Relaxed surfaces of CuGaSTe (I212121)

Miller indices refer to the conventional cell with roughly a = 5.6 Å, b = 5.6 Å, c = 11.2 Å. A slab's termination, or an adsorbate's site, needn't be the most stable one. Unless it was free, the lattice is the bulk crystal's, which may come from another functional.

A (110) slab (12 Cu, 12 Ga, 12 S and 12 Te atoms), relaxed in r2SCAN+rVV10:
48
Lattice="8.004 0 0 0 11.213 0 0 0 26.2654" pbc="T T F"
Te 4.293 1.306 6.554
Te 1.9 5.466 6.716
Ga 2.915 3.321 7.393
Cu 3.926 10.66 8.205
Cu 0.704 6.579 8.614
S 7.282 8.31 8.825
Cu 5.13 1.493 9.007
S 3.369 8.668 9.026
S 7.036 2.797 9.305
Ga 5.341 7.62 9.51
S 2.967 2.61 9.625
Ga 0.935 1.776 9.851
Cu 6.953 9.184 10.917
Te 1.037 5.636 10.983
Te 4.853 5.574 11.038
Te 5.188 11.13 11.036
Ga 3.106 9.625 11.113
Ga 6.981 4.101 11.217
Te 0.871 10.911 11.269
Cu 2.82 3.936 11.426
S 2.992 8.281 13.009
Cu 1.034 1.502 13.138
Ga 5.12 1.47 13.148
S 7.07 2.752 13.138
Ga 0.941 7.077 13.117
Cu 5.028 7.109 13.127
S 6.996 8.358 13.128
S 3.069 2.675 13.256
Cu 3.241 9.543 14.839
Te 5.19 5.305 14.996
Ga 7.084 9.708 15.049
Ga 2.956 4.018 15.153
Te 0.874 5.524 15.23
Te 1.208 11.18 15.228
Te 5.025 0.029 15.282
Cu 7.113 3.577 15.349
Ga 5.127 7.382 16.415
S 3.094 8.217 16.641
Ga 0.721 2.014 16.756
S 7.029 8.404 16.96
S 2.692 3.062 17.239
Cu 0.931 7.099 17.259
S 6.784 2.704 17.44
Cu 5.357 0.972 17.651
Cu 2.136 5.053 18.06
Ga 3.147 8.927 18.872
Te 4.162 11.073 19.55
Te 1.769 6.913 19.712

A (110) slab (10 Cu, 10 Ga, 10 S and 10 Te atoms), relaxed in r2SCAN+rVV10 with the first 16 atoms held:
40
Lattice="6.8883 0 0 -2.2381 6.5146 0 0 0 32.381" pbc="T T F"
S 4.025 0.814 13.187
Cu 6.106 1.824 13.216
S -0.504 4.119 13.246
Ga 1.686 4.979 13.216
Te 0.658 0.921 15.134
Cu 3.153 1.497 15.217
Ga -1.553 4.856 15.217
Te 2.887 4.044 15.301
S 4.082 0.894 17.247
Ga 6.272 1.753 17.218
S -0.515 4.103 17.189
Cu 1.565 5.113 17.218
Te 3.006 4.211 19.135
Ga 3.033 1.631 19.219
Cu -1.387 4.786 19.219
Te 0.584 0.818 19.303
Te 2.794 4.033 6.785
Te 0.538 0.89 7.018
Cu 2.717 1.815 7.907
Ga 4.815 5.001 7.86
Cu 1.7 4.969 8.945
Ga 6.222 1.762 9.15
S 4.066 0.799 9.321
S -0.51 4.106 9.268
Te 2.922 4.134 11.087
Ga 2.981 1.553 11.245
Te 0.513 0.789 11.262
Cu -1.483 4.75 11.268
S 4.103 0.844 21.164
S -0.463 4.169 21.198
Ga 1.727 5.001 21.236
Cu 6.205 1.859 21.298
Ga -1.539 4.964 23.117
Te 0.834 1.018 23.206
Cu 3.448 1.518 23.255
Te 2.939 4.089 23.333
Ga 5.882 1.972 24.688
Cu 1.36 5.451 24.768
S -0.562 4.201 25.042
S 4.032 1.018 25.392
